Ba2CPNIBr (Cm)

Ba2CPNIBr was built from Ba2CN2Br2 (C2/m; itself a constructed crystal) by replacing 50% of the N by P in an ordered pattern, then making a 1 + 1 superlattice of Br and I (100) planes (on the ordered crystal's own axes).

The geometry is from r2SCAN (VASP, 520 eV cutoff) under symmetry constraints. Single-point runs followed with G0W0@HSE06 (VASP). Values from PBEsol (VASP) follow a separate relaxation.

Computing times, on virtual CPUs of a shared Intel Xeon server
Method | k-points | One run
r2SCAN (VASP) | 5×5×3 | 5.4 min on 1 CPU
PBEsol (VASP) | 5×5×3 | 2.5 min on 1 CPU
TASK (VASP) | 5×5×3 | 4.9 min on 1 CPU
MS2 (VASP) | 5×5×3 | 4.2 min on 2 CPUs
HSE06 (VASP) | 3×3×2 | 1.9 min on 4 CPUs
DD-RSH-CAM (VASP) | 3×3×2 | 2.9 min on 4 CPUs
G0W0@HSE06 (VASP) | 4×4×2 | 71 min on 16 CPUs
evGW0@r2SCAN (VASP) | 4×4×2 | 47 min on 16 CPUs
One run is the wall time to compute the 7-atom cell from scratch, at fixed geometry with those k-points, plus any analysis of its bands, orbitals and charges, which differs between methods. One run of DD-RSH-CAM (VASP) leaves out the run for its permittivity.

The G0W0@HSE06 k-mesh misses a band edge, which was reached by a step of 0.09 eV along the r2SCAN bands. Spin-orbit coupling is left out of the properties listed below, though the crystal holds I. The formation energy's elemental references include the Br2 molecule, diamond-cubic C, the I2 molecule and orthorhombic P. Optical values are for the mean permittivity over polarisations, from direct transitions, broadened by 0.1 eV or more, and lack excitons, local fields and phonons. They have a k-mesh of their own (8×8×4), which can leave them a few per cent off. For G0W0@HSE06 they come from the transitions of r2SCAN, all moved by the difference between the direct gaps, which can jump by a few tenths of an eV where that gap changes its k-point or its bands. The onset of absorption is not the band gap. In tests on known crystals, it was typically 23% too low in PBEsol and 8% too low in r2SCAN.

{"space_group": "Cm (No. 8)", "abc_angstrom": [9.547, 5.089, 9.746], "angles": [90, 99.84, 90], "sites": [["C", "2a", 0.0232, 0, 0.9703], ["P", "2a", 0.9075, 0, 0.0818], ["N", "2a", 0.115, 0, 0.8993], ["I", "2a", 0.6288, 0, 0.3917], ["Br", "2a", 0.3626, 0, 0.6683], ["Ba", "2a", 0.6958, 0, 0.7762], ["Ba", "2a", 0.2671, 0, 0.2126]]}

Method | Band gap (eV) | Formation energy (eV/atom) | Volume per atom (Å³) | Onset of strong absorption (10 per μm), in eV
r2SCAN | 2.94 | −1.433 | 33.32 | 3.28
G0W0@HSE06 | 4.48 | n/a | n/a | 4.82
PBEsol | 2.56 | −1.228 | 31.60 | 2.87

In r2SCAN the valence edge is mainly P p and N p. The self-consistent evGW0@r2SCAN in the program VASP gives a band gap of 4.51 eV.

At 0 K, the machine-learned potential PET-OMat-S finds no imaginary vibration in a supercell of 28 atoms.